Relaxed surfaces of BiNiO3 (P-1)

Miller indices refer to the conventional cell with roughly a = 5.4 Å, b = 5.7 Å, c = 7.7 Å, alpha = 88.0°, beta = 89.8°, gamma = 88.5°. A slab's termination, or an adsorbate's site, needn't be the most stable one. Unless it was free, the lattice is the bulk crystal's, which may come from another functional.

A (112) slab (12 Bi, 12 Ni and 36 O atoms), relaxed in r2SCAN+U with the first 20 atoms held:
60
Lattice="7.7119 0 0 -0.1623 10.942 0 0 0 22.4676" pbc="T T F"
O 3.8 0.676 6.22
O 7.492 4.321 6.289
O 0.535 9.878 6.39
O 4.123 5.96 6.553
O 6.205 7.603 6.621
Bi 2.106 5.268 7.117
Ni 4.265 2.327 7.213
Ni 0.346 2.661 7.201
Bi 6.105 5.563 7.21
Bi 2.358 10.401 7.219
O 2.38 3.108 7.284
Ni 0.297 8.066 7.296
O 6.249 1.885 7.409
Ni 4.29 7.823 7.371
O 2.308 8.205 7.439
Bi 6.187 10.632 7.408
O 4.242 9.711 8.186
O 0.081 6.247 8.325
O 1.299 0.804 8.352
O 5.071 4.067 8.359
O 3.98 1.474 9
O 4.98 6.827 8.982
O 7.43 8.991 8.965
O 0.354 3.339 9.082
O 2.437 5.069 9.235
O 6.412 0.275 9.577
Bi 2.292 2.597 9.591
Bi 6.038 2.482 9.722
Ni 0.534 5.161 10.016
Ni 4.338 5.171 10.005
Ni 4.307 10.646 9.991
Ni 0.448 10.662 9.988
Bi 6.453 7.649 10.295
Bi 2.693 7.863 10.304
O 2.368 10.113 10.396
O 6.303 5.341 10.724
O 3.726 3.478 10.909
O 0.692 7.026 10.942
O 4.839 8.893 10.928
O 1.319 1.383 11.05
O 3.668 6.308 11.629
O 4.491 0.673 11.827
O 0.864 4.142 11.827
O -0.072 9.709 11.781
O 6.543 2.186 12.28
Ni 4.344 2.561 12.545
Bi 2.309 10.718 12.516
Ni 0.698 2.389 12.649
O 6.312 7.334 12.597
O 2.507 8.506 12.567
Bi 6.412 0.035 12.747
Ni 4.495 8.12 12.729
Ni 0.598 7.854 12.758
Bi 6.646 5.17 12.887
Bi 2.589 4.95 13.036
O 2.426 2.688 13.3
O 4.661 4.264 13.446
O 0.442 0.817 13.658
O 0.881 6.231 13.747
O 5.063 9.71 13.78

A (112) slab with O added as an adsorbate (12 Bi, 12 Ni and 37 O atoms), relaxed in r2SCAN+U with the first 20 atoms held:
61
Lattice="7.7119 0 0 -0.1623 10.942 0 0 0 22.4676" pbc="T T F"
O 3.8 0.676 6.22
O 7.492 4.321 6.289
O 0.535 9.878 6.39
O 4.123 5.96 6.553
O 6.205 7.603 6.621
Bi 2.106 5.268 7.117
Ni 4.265 2.327 7.213
Ni 0.346 2.661 7.201
Bi 6.105 5.563 7.21
Bi 2.358 10.401 7.219
O 2.38 3.108 7.284
Ni 0.297 8.066 7.296
O 6.249 1.885 7.409
Ni 4.29 7.823 7.371
O 2.308 8.205 7.439
Bi 6.187 10.632 7.408
O 4.242 9.711 8.186
O 0.081 6.247 8.325
O 1.299 0.804 8.352
O 5.071 4.067 8.359
O 7.416 9.002 8.938
O 3.975 1.494 9.008
O 4.993 6.862 9.001
O 0.348 3.342 9.07
O 2.447 5.085 9.217
O 6.379 0.264 9.577
Bi 2.272 2.607 9.628
Bi 6.028 2.482 9.732
Ni 0.526 5.182 9.999
Ni 4.352 5.173 9.975
Ni 0.422 10.655 9.998
Ni 4.268 10.658 9.993
Bi 2.645 7.877 10.189
Bi 6.449 7.726 10.346
O 2.331 10.091 10.403
O 6.293 5.321 10.725
O 3.741 3.49 10.918
O 0.672 7.034 10.923
O 4.713 8.797 11.025
O 1.326 1.364 11.066
O 3.611 6.285 11.526
O 7.433 9.552 11.643
O 0.96 4.192 11.708
O 4.453 0.679 11.782
O 6.422 2.161 12.471
O 2.481 8.475 12.502
Ni 4.405 2.573 12.578
O 6.28 7.272 12.616
Bi 2.396 10.689 12.56
Ni 0.735 2.345 12.679
Ni 0.625 7.783 12.748
Ni 4.374 7.926 12.72
Bi 6.201 10.918 12.758
Bi 2.644 4.942 12.906
Bi 6.668 5.106 12.851
O 2.517 2.838 13.377
O 4.638 4.384 13.353
O 0.472 0.52 13.582
O 1.091 6.123 13.683
O 4.877 9.674 13.679
O 3.941 6.965 14.122

A (112) slab with O added as an adsorbate (12 Bi, 12 Ni and 37 O atoms, net moment 2 μB), relaxed in r2SCAN+U with the first 20 atoms held:
61
Lattice="7.7119 0 0 -0.1623 10.942 0 0 0 22.4676" pbc="T T F"
O 3.8 0.676 6.22
O 7.492 4.321 6.289
O 0.535 9.878 6.39
O 4.123 5.96 6.553
O 6.205 7.603 6.621
Bi 2.106 5.268 7.117
Ni 4.265 2.327 7.213
Ni 0.346 2.661 7.201
Bi 6.105 5.563 7.21
Bi 2.358 10.401 7.219
O 2.38 3.108 7.284
Ni 0.297 8.066 7.296
O 6.249 1.885 7.409
Ni 4.29 7.823 7.371
O 2.308 8.205 7.439
Bi 6.187 10.632 7.408
O 4.242 9.711 8.186
O 0.081 6.247 8.325
O 1.299 0.804 8.352
O 5.071 4.067 8.359
O 7.42 9.004 8.938
O 3.975 1.494 9.008
O 4.994 6.86 8.998
O 0.348 3.344 9.069
O 2.447 5.083 9.217
O 6.38 0.264 9.577
Bi 2.272 2.605 9.627
Bi 6.028 2.482 9.729
Ni 0.522 5.183 9.996
Ni 4.352 5.172 9.973
Ni 0.423 10.656 10.003
Ni 4.269 10.657 9.994
Bi 2.645 7.88 10.188
Bi 6.447 7.731 10.343
O 2.331 10.092 10.417
O 6.29 5.32 10.725
O 3.741 3.489 10.919
O 0.671 7.033 10.921
O 4.713 8.802 11.014
O 1.324 1.367 11.066
O 3.605 6.282 11.521
O 7.428 9.552 11.646
O 0.953 4.189 11.706
O 4.455 0.688 11.782
O 6.415 2.173 12.499
O 2.481 8.469 12.52
Ni 4.407 2.584 12.583
O 6.279 7.269 12.613
Bi 2.41 10.68 12.574
Ni 0.736 2.344 12.68
Ni 0.619 7.787 12.745
Ni 4.379 7.914 12.719
Bi 6.669 5.108 12.85
Bi 6.199 10.92 12.762
Bi 2.631 4.945 12.896
O 2.52 2.842 13.376
O 4.626 4.397 13.357
O 0.475 0.521 13.578
O 1.08 6.12 13.681
O 4.862 9.683 13.675
O 3.945 6.869 14.113

A (112) slab with O added as an adsorbate (12 Bi, 12 Ni and 37 O atoms), relaxed in r2SCAN+U with the first 20 atoms held:
61
Lattice="7.7119 0 0 -0.1623 10.942 0 0 0 22.4676" pbc="T T F"
O 3.8 0.676 6.22
O 7.492 4.321 6.289
O 0.535 9.878 6.39
O 4.123 5.96 6.553
O 6.205 7.603 6.621
Bi 2.106 5.268 7.117
Ni 4.265 2.327 7.213
Ni 0.346 2.661 7.201
Bi 6.105 5.563 7.21
Bi 2.358 10.401 7.219
O 2.38 3.108 7.284
Ni 0.297 8.066 7.296
O 6.249 1.885 7.409
Ni 4.29 7.823 7.371
O 2.308 8.205 7.439
Bi 6.187 10.632 7.408
O 4.242 9.711 8.186
O 0.081 6.247 8.325
O 1.299 0.804 8.352
O 5.071 4.067 8.359
O 3.98 1.465 8.993
O 4.977 6.836 8.988
O 7.42 8.995 8.976
O 0.352 3.337 9.089
O 2.431 5.046 9.22
O 6.411 0.277 9.582
Bi 2.296 2.599 9.577
Bi 6.032 2.482 9.729
Ni 0.533 5.173 10.014
Ni 4.329 5.155 9.973
Ni 0.442 10.683 10
Ni 4.321 10.65 10.01
Bi 6.432 7.663 10.319
Bi 2.699 7.913 10.285
O 2.371 10.155 10.395
O 6.297 5.355 10.742
O 3.755 3.448 10.872
O 0.691 7.055 10.911
O 4.83 8.879 10.998
O 1.341 1.429 11.079
O 3.596 6.242 11.517
O 0.887 4.216 11.836
O -0.052 9.756 11.811
O 4.496 0.701 11.855
O 6.552 2.232 12.285
Ni 4.314 2.589 12.546
O 2.484 8.519 12.516
Bi 2.307 10.72 12.517
O 6.372 7.325 12.619
Ni 0.711 2.486 12.656
Ni 0.618 7.864 12.735
Bi 6.426 0.07 12.796
Bi 6.681 5.184 12.895
Ni 4.469 8.009 12.88
Bi 2.683 5.102 13.042
O 2.415 2.883 13.352
O 4.604 4.308 13.373
O 0.474 0.906 13.657
O 1.017 6.192 13.696
O 5.109 9.731 13.83
O 3.792 6.668 14.224

A (112) slab with O2H added as an adsorbate (12 Bi, 1 H, 12 Ni and 38 O atoms, net moment 1 μB), relaxed in r2SCAN+U with the first 20 atoms held:
63
Lattice="7.7119 0 0 -0.1623 10.942 0 0 0 22.4676" pbc="T T F"
O 3.8 0.676 6.22
O 7.492 4.321 6.289
O 0.535 9.878 6.39
O 4.123 5.96 6.553
O 6.205 7.603 6.621
Bi 2.106 5.268 7.117
Ni 4.265 2.327 7.213
Ni 0.346 2.661 7.201
Bi 6.105 5.563 7.21
Bi 2.358 10.401 7.219
O 2.38 3.108 7.284
Ni 0.297 8.066 7.296
O 6.249 1.885 7.409
Ni 4.29 7.823 7.371
O 2.308 8.205 7.439
Bi 6.187 10.632 7.408
O 4.242 9.711 8.186
O 0.081 6.247 8.325
O 1.299 0.804 8.352
O 5.071 4.067 8.359
O 7.412 9.008 8.927
O 3.975 1.516 9.022
O 5.01 6.856 9.013
O 0.334 3.348 9.054
O 2.448 5.054 9.23
O 6.389 0.277 9.562
Bi 2.256 2.608 9.619
Bi 6.039 2.484 9.717
Ni 0.508 5.183 9.988
Ni 4.361 5.178 9.987
Ni 4.285 10.649 9.987
Ni 0.425 10.651 9.98
Bi 2.704 7.886 10.279
Bi 6.463 7.761 10.367
O 2.34 10.095 10.398
O 6.275 5.286 10.746
O 0.679 7.01 10.917
O 1.305 1.353 11.048
O 3.707 3.506 10.973
O 4.754 8.842 11.002
O 3.662 6.275 11.617
O 7.432 9.561 11.615
O 0.933 4.123 11.661
O 4.487 0.649 11.78
O 6.423 2.154 12.526
O 2.457 8.485 12.539
Ni 4.439 2.523 12.592
Bi 2.366 10.678 12.551
Ni 0.719 2.3 12.679
O 6.377 7.244 12.693
Bi 6.209 10.904 12.739
Bi 2.637 4.789 12.765
Ni 0.677 7.678 12.772
Bi 6.621 5.081 12.852
Ni 4.451 7.999 12.863
O 2.521 2.752 13.363
O 4.619 4.359 13.414
O 0.478 0.485 13.584
O 1.278 6.038 13.721
O 4.961 9.718 13.788
O 4.074 7.046 14.557
O 3.393 7.792 15.434
H 3.164 7.15 16.134

A (112) slab with O2H added as an adsorbate (12 Bi, 1 H, 12 Ni and 38 O atoms, net moment 1 μB), relaxed in r2SCAN+U with the first 20 atoms held:
63
Lattice="7.7119 0 0 -0.1623 10.942 0 0 0 22.4676" pbc="T T F"
O 3.8 0.676 6.22
O 7.492 4.321 6.289
O 0.535 9.878 6.39
O 4.123 5.96 6.553
O 6.205 7.603 6.621
Bi 2.106 5.268 7.117
Ni 4.265 2.327 7.213
Ni 0.346 2.661 7.201
Bi 6.105 5.563 7.21
Bi 2.358 10.401 7.219
O 2.38 3.108 7.284
Ni 0.297 8.066 7.296
O 6.249 1.885 7.409
Ni 4.29 7.823 7.371
O 2.308 8.205 7.439
Bi 6.187 10.632 7.408
O 4.242 9.711 8.186
O 0.081 6.247 8.325
O 1.299 0.804 8.352
O 5.071 4.067 8.359
O 7.41 9.011 8.926
O 3.973 1.516 9.023
O 5.009 6.855 9.012
O 0.333 3.347 9.052
O 2.447 5.051 9.231
O 6.385 0.277 9.564
Bi 2.257 2.613 9.623
Bi 6.037 2.484 9.718
Ni 0.507 5.183 9.986
Ni 4.361 5.177 9.988
Ni 0.424 10.653 9.979
Ni 4.282 10.651 9.99
Bi 2.703 7.886 10.278
Bi 6.46 7.761 10.366
O 2.338 10.094 10.401
O 6.276 5.288 10.74
O 0.679 7.016 10.909
O 1.304 1.353 11.048
O 3.714 3.506 10.976
O 4.751 8.847 11.003
O 3.655 6.272 11.612
O 7.437 9.569 11.619
O 0.936 4.113 11.651
O 4.478 0.65 11.79
O 6.419 2.158 12.518
O 2.458 8.478 12.543
Ni 4.43 2.529 12.597
Bi 2.358 10.674 12.551
Ni 0.715 2.302 12.676
O 6.374 7.247 12.672
Bi 6.209 10.909 12.743
Bi 2.626 4.799 12.774
Bi 6.631 5.085 12.847
Ni 0.665 7.692 12.764
Ni 4.459 8.006 12.862
O 2.513 2.757 13.365
O 4.605 4.371 13.437
O 0.475 0.501 13.588
O 1.203 6.019 13.679
O 4.975 9.71 13.791
O 3.995 7.059 14.521
O 5.05 6.806 15.319
H 4.674 6.212 15.995

A (112) slab with O2H added as an adsorbate (12 Bi, 1 H, 12 Ni and 38 O atoms, net moment 1 μB), relaxed in r2SCAN+U with the first 20 atoms held:
63
Lattice="7.7119 0 0 -0.1623 10.942 0 0 0 22.4676" pbc="T T F"
O 3.8 0.676 6.22
O 7.492 4.321 6.289
O 0.535 9.878 6.39
O 4.123 5.96 6.553
O 6.205 7.603 6.621
Bi 2.106 5.268 7.117
Ni 4.265 2.327 7.213
Ni 0.346 2.661 7.201
Bi 6.105 5.563 7.21
Bi 2.358 10.401 7.219
O 2.38 3.108 7.284
Ni 0.297 8.066 7.296
O 6.249 1.885 7.409
Ni 4.29 7.823 7.371
O 2.308 8.205 7.439
Bi 6.187 10.632 7.408
O 4.242 9.711 8.186
O 0.081 6.247 8.325
O 1.299 0.804 8.352
O 5.071 4.067 8.359
O 7.415 9.009 8.931
O 3.977 1.516 9.017
O 5.006 6.856 9.011
O 0.328 3.354 9.061
O 2.436 5.052 9.23
O 6.391 0.279 9.561
Bi 2.255 2.598 9.599
Bi 6.041 2.483 9.717
Ni 0.495 5.189 10.003
Ni 4.352 5.18 9.98
Ni 0.425 10.657 9.993
Ni 4.283 10.652 9.983
Bi 2.69 7.904 10.275
Bi 6.448 7.768 10.369
O 2.338 10.116 10.413
O 6.255 5.289 10.77
O 0.664 7.013 10.927
O 1.29 1.383 11.041
O 3.688 3.511 10.967
O 4.733 8.845 10.993
O 3.642 6.279 11.598
O 7.416 9.548 11.622
O 0.89 4.176 11.722
O 4.498 0.669 11.756
O 6.42 2.158 12.543
O 2.442 8.51 12.541
Ni 4.443 2.524 12.582
Bi 2.406 10.694 12.576
Ni 0.713 2.311 12.686
Bi 2.65 4.787 12.729
O 6.356 7.282 12.69
Ni 0.642 7.753 12.752
Bi 6.203 10.912 12.753
Bi 6.569 5.13 12.886
Ni 4.421 8.011 12.872
O 2.524 2.761 13.348
O 4.618 4.356 13.396
O 0.49 0.48 13.562
O 1.448 6.169 13.77
O 4.873 9.766 13.757
H 2.289 6.824 14.645
O 4.196 7.156 14.669
O 3.051 7.236 15.325

A (112) slab with O2H added as an adsorbate (12 Bi, 1 H, 12 Ni and 38 O atoms, net moment 1 μB), relaxed in r2SCAN+U with the first 20 atoms held:
63
Lattice="7.7119 0 0 -0.1623 10.942 0 0 0 22.4676" pbc="T T F"
O 3.8 0.676 6.22
O 7.492 4.321 6.289
O 0.535 9.878 6.39
O 4.123 5.96 6.553
O 6.205 7.603 6.621
Bi 2.106 5.268 7.117
Ni 4.265 2.327 7.213
Ni 0.346 2.661 7.201
Bi 6.105 5.563 7.21
Bi 2.358 10.401 7.219
O 2.38 3.108 7.284
Ni 0.297 8.066 7.296
O 6.249 1.885 7.409
Ni 4.29 7.823 7.371
O 2.308 8.205 7.439
Bi 6.187 10.632 7.408
O 4.242 9.711 8.186
O 0.081 6.247 8.325
O 1.299 0.804 8.352
O 5.071 4.067 8.359
O 7.405 9.007 8.93
O 3.973 1.509 9.027
O 5.004 6.848 9.006
O 0.336 3.347 9.056
O 2.45 5.054 9.231
O 6.385 0.28 9.572
Bi 2.261 2.614 9.621
Bi 6.036 2.49 9.72
Ni 0.513 5.184 9.99
Ni 4.36 5.173 9.99
Ni 4.286 10.643 9.995
Ni 0.421 10.653 9.969
Bi 2.703 7.882 10.271
Bi 6.458 7.736 10.355
O 2.336 10.096 10.386
O 6.28 5.302 10.745
O 0.685 7.022 10.904
O 3.719 3.494 10.966
O 4.765 8.849 10.986
O 1.3 1.354 11.05
O 3.649 6.28 11.62
O 7.461 9.587 11.634
O 0.944 4.127 11.658
O 4.479 0.614 11.831
O 6.42 2.171 12.482
O 2.458 8.491 12.532
Bi 2.308 10.678 12.531
Ni 4.426 2.529 12.601
Ni 0.716 2.321 12.675
O 6.383 7.259 12.666
Bi 6.229 10.933 12.721
Bi 2.627 4.807 12.797
Ni 0.674 7.697 12.761
Ni 4.444 7.972 12.821
Bi 6.629 5.1 12.866
O 2.516 2.757 13.356
O 4.611 4.37 13.403
O 0.465 0.521 13.611
O 1.216 6.041 13.685
O 5.013 9.704 13.831
O 4.26 7.229 14.718
H 5.036 8.962 14.901
O 4.775 8.093 15.565

A (112) slab with O2H added as an adsorbate (12 Bi, 1 H, 12 Ni and 38 O atoms, net moment 1 μB), relaxed in r2SCAN+U with the first 20 atoms held:
63
Lattice="7.7119 0 0 -0.1623 10.942 0 0 0 22.4676" pbc="T T F"
O 3.8 0.676 6.22
O 7.492 4.321 6.289
O 0.535 9.878 6.39
O 4.123 5.96 6.553
O 6.205 7.603 6.621
Bi 2.106 5.268 7.117
Ni 4.265 2.327 7.213
Ni 0.346 2.661 7.201
Bi 6.105 5.563 7.21
Bi 2.358 10.401 7.219
O 2.38 3.108 7.284
Ni 0.297 8.066 7.296
O 6.249 1.885 7.409
Ni 4.29 7.823 7.371
O 2.308 8.205 7.439
Bi 6.187 10.632 7.408
O 4.242 9.711 8.186
O 0.081 6.247 8.325
O 1.299 0.804 8.352
O 5.071 4.067 8.359
O 7.405 9.01 8.925
O 3.968 1.503 9.025
O 5.014 6.861 9.019
O 0.343 3.333 9.061
O 2.455 5.067 9.221
O 6.383 0.27 9.625
Bi 2.262 2.598 9.619
Bi 6.041 2.503 9.755
Ni 0.518 5.17 9.969
Ni 4.362 5.173 9.976
Ni 0.434 10.626 9.96
Ni 4.263 10.666 10.011
Bi 2.707 7.88 10.255
Bi 6.485 7.733 10.362
O 2.341 10.08 10.354
O 6.279 5.258 10.724
O 0.706 6.974 10.887
O 3.705 3.508 10.969
O 4.806 8.875 11.025
O 1.285 1.338 11.053
O 0.956 4.127 11.626
O 3.681 6.272 11.609
O -0.083 9.464 11.671
O 4.307 0.673 11.863
O 6.378 2.356 12.345
O 2.506 8.451 12.516
Bi 2.22 10.675 12.511
Bi 6.417 0.009 12.58
Ni 4.386 2.54 12.612
O 6.356 7.217 12.65
Ni 0.694 2.358 12.656
Ni 0.687 7.688 12.725
Bi 2.616 4.808 12.764
Bi 6.605 5.011 12.827
Ni 4.445 7.926 12.779
O 2.482 2.786 13.378
O 4.585 4.386 13.442
O 0.408 0.629 13.639
O 1.256 6.058 13.694
O 4.939 9.584 13.87
O 4.018 6.899 14.63
H 5.305 9.358 14.734
O 4.251 7.398 15.715

A (112) slab with O2H added as an adsorbate (12 Bi, 1 H, 12 Ni and 38 O atoms, net moment 1 μB), relaxed in r2SCAN+U with the first 20 atoms held:
63
Lattice="7.7119 0 0 -0.1623 10.942 0 0 0 22.4676" pbc="T T F"
O 3.8 0.676 6.22
O 7.492 4.321 6.289
O 0.535 9.878 6.39
O 4.123 5.96 6.553
O 6.205 7.603 6.621
Bi 2.106 5.268 7.117
Ni 4.265 2.327 7.213
Ni 0.346 2.661 7.201
Bi 6.105 5.563 7.21
Bi 2.358 10.401 7.219
O 2.38 3.108 7.284
Ni 0.297 8.066 7.296
O 6.249 1.885 7.409
Ni 4.29 7.823 7.371
O 2.308 8.205 7.439
Bi 6.187 10.632 7.408
O 4.242 9.711 8.186
O 0.081 6.247 8.325
O 1.299 0.804 8.352
O 5.071 4.067 8.359
O 7.408 9.011 8.921
O 3.967 1.501 9.027
O 5.013 6.86 9.017
O 0.342 3.333 9.06
O 2.454 5.067 9.224
O 6.381 0.27 9.617
Bi 2.262 2.601 9.621
Bi 6.042 2.497 9.754
Ni 0.515 5.171 9.971
Ni 4.366 5.171 9.976
Ni 0.43 10.633 9.959
Ni 4.267 10.659 10.011
Bi 2.694 7.873 10.248
Bi 6.482 7.744 10.358
O 2.336 10.073 10.352
O 6.28 5.257 10.726
O 0.695 6.978 10.893
O 3.712 3.504 10.969
O 4.799 8.876 11.011
O 1.295 1.334 11.053
O 0.961 4.12 11.622
O 3.677 6.272 11.606
O -0.126 9.486 11.651
O 4.336 0.647 11.868
O 6.397 2.311 12.344
O 2.493 8.437 12.512
Bi 2.231 10.663 12.502
Ni 4.394 2.537 12.611
Bi 6.24 10.931 12.641
Ni 0.69 2.34 12.656
O 6.348 7.206 12.674
Ni 0.676 7.675 12.738
Ni 4.425 7.904 12.749
Bi 2.62 4.8 12.764
Bi 6.613 5.015 12.828
O 2.492 2.776 13.371
O 4.591 4.393 13.443
O 0.43 0.625 13.649
O 1.256 6.042 13.695
O 4.936 9.5 13.902
H 5.352 9.243 14.733
O 3.964 6.928 15.171
O 4.778 6.475 15.941

A (112) slab with O2H added as an adsorbate (12 Bi, 1 H, 12 Ni and 38 O atoms, net moment 1 μB), relaxed in r2SCAN+U with the first 20 atoms held:
63
Lattice="7.7119 0 0 -0.1623 10.942 0 0 0 22.4676" pbc="T T F"
O 3.8 0.676 6.22
O 7.492 4.321 6.289
O 0.535 9.878 6.39
O 4.123 5.96 6.553
O 6.205 7.603 6.621
Bi 2.106 5.268 7.117
Ni 4.265 2.327 7.213
Ni 0.346 2.661 7.201
Bi 6.105 5.563 7.21
Bi 2.358 10.401 7.219
O 2.38 3.108 7.284
Ni 0.297 8.066 7.296
O 6.249 1.885 7.409
Ni 4.29 7.823 7.371
O 2.308 8.205 7.439
Bi 6.187 10.632 7.408
O 4.242 9.711 8.186
O 0.081 6.247 8.325
O 1.299 0.804 8.352
O 5.071 4.067 8.359
O 7.405 9.008 8.924
O 3.967 1.502 9.025
O 5.013 6.861 9.018
O 0.344 3.334 9.059
O 2.456 5.069 9.221
O 6.383 0.269 9.627
Bi 2.262 2.599 9.621
Bi 6.042 2.506 9.753
Ni 0.521 5.17 9.968
Ni 4.364 5.173 9.977
Ni 0.436 10.626 9.957
Ni 4.263 10.665 10.012
Bi 2.71 7.88 10.254
Bi 6.487 7.729 10.362
O 2.343 10.081 10.354
O 6.283 5.258 10.722
O 0.711 6.974 10.886
O 3.707 3.505 10.968
O 4.81 8.877 11.023
O 1.281 1.337 11.052
O 0.961 4.126 11.623
O 3.681 6.278 11.607
O -0.079 9.462 11.668
O 4.31 0.669 11.871
O 6.379 2.363 12.347
O 2.511 8.454 12.522
Bi 2.211 10.675 12.508
Bi 6.416 0.009 12.556
Ni 4.385 2.541 12.615
O 6.358 7.216 12.649
Ni 0.692 2.358 12.657
Ni 0.689 7.686 12.722
Bi 2.619 4.811 12.766
Bi 6.613 5.007 12.826
Ni 4.446 7.928 12.778
O 2.48 2.786 13.378
O 4.586 4.39 13.44
O 0.394 0.626 13.632
O 1.25 6.055 13.689
O 5.011 9.574 13.873
O 4.057 6.975 14.671
H 5.48 9.324 14.677
O 3.476 7.581 15.548

A (112) slab with O2H added as an adsorbate (12 Bi, 1 H, 12 Ni and 38 O atoms, net moment 1 μB), relaxed in r2SCAN+U with the first 20 atoms held:
63
Lattice="7.7119 0 0 -0.1623 10.942 0 0 0 22.4676" pbc="T T F"
O 3.8 0.676 6.22
O 7.492 4.321 6.289
O 0.535 9.878 6.39
O 4.123 5.96 6.553
O 6.205 7.603 6.621
Bi 2.106 5.268 7.117
Ni 4.265 2.327 7.213
Ni 0.346 2.661 7.201
Bi 6.105 5.563 7.21
Bi 2.358 10.401 7.219
O 2.38 3.108 7.284
Ni 0.297 8.066 7.296
O 6.249 1.885 7.409
Ni 4.29 7.823 7.371
O 2.308 8.205 7.439
Bi 6.187 10.632 7.408
O 4.242 9.711 8.186
O 0.081 6.247 8.325
O 1.299 0.804 8.352
O 5.071 4.067 8.359
O 3.974 1.477 9.002
O 4.991 6.831 8.992
O 7.427 9.003 8.962
O 0.341 3.34 9.08
O 2.436 5.035 9.228
O 6.419 0.282 9.577
Bi 2.283 2.605 9.58
Bi 6.042 2.478 9.723
Ni 4.344 5.149 9.991
Ni 0.523 5.166 10.03
Ni 4.324 10.647 10.003
Ni 0.461 10.678 9.982
Bi 6.483 7.652 10.301
Bi 2.782 7.894 10.322
O 2.382 10.117 10.386
O 6.277 5.38 10.789
O 3.711 3.457 10.913
O 0.758 7.045 10.874
O 4.885 8.897 10.983
O 1.336 1.398 11.057
O 3.647 6.202 11.61
O 4.492 0.634 11.847
O 0.896 4.131 11.772
O 0.026 9.787 11.8
O 6.54 2.188 12.23
Ni 4.316 2.487 12.515
O 6.497 7.433 12.55
Bi 2.279 10.684 12.51
Ni 0.678 2.439 12.63
O 2.584 8.492 12.551
Ni 0.733 7.792 12.716
Bi 6.458 0.061 12.763
Bi 2.598 4.908 12.915
Ni 4.636 8.126 12.904
Bi 6.462 5.298 13.009
O 2.375 2.762 13.337
O 4.551 4.17 13.381
O 0.439 0.917 13.683
O 1.052 6.099 13.657
O 5.201 9.769 13.884
O 4.864 6.776 14.35
O 3.596 6.279 14.826
H 3.878 5.674 15.529
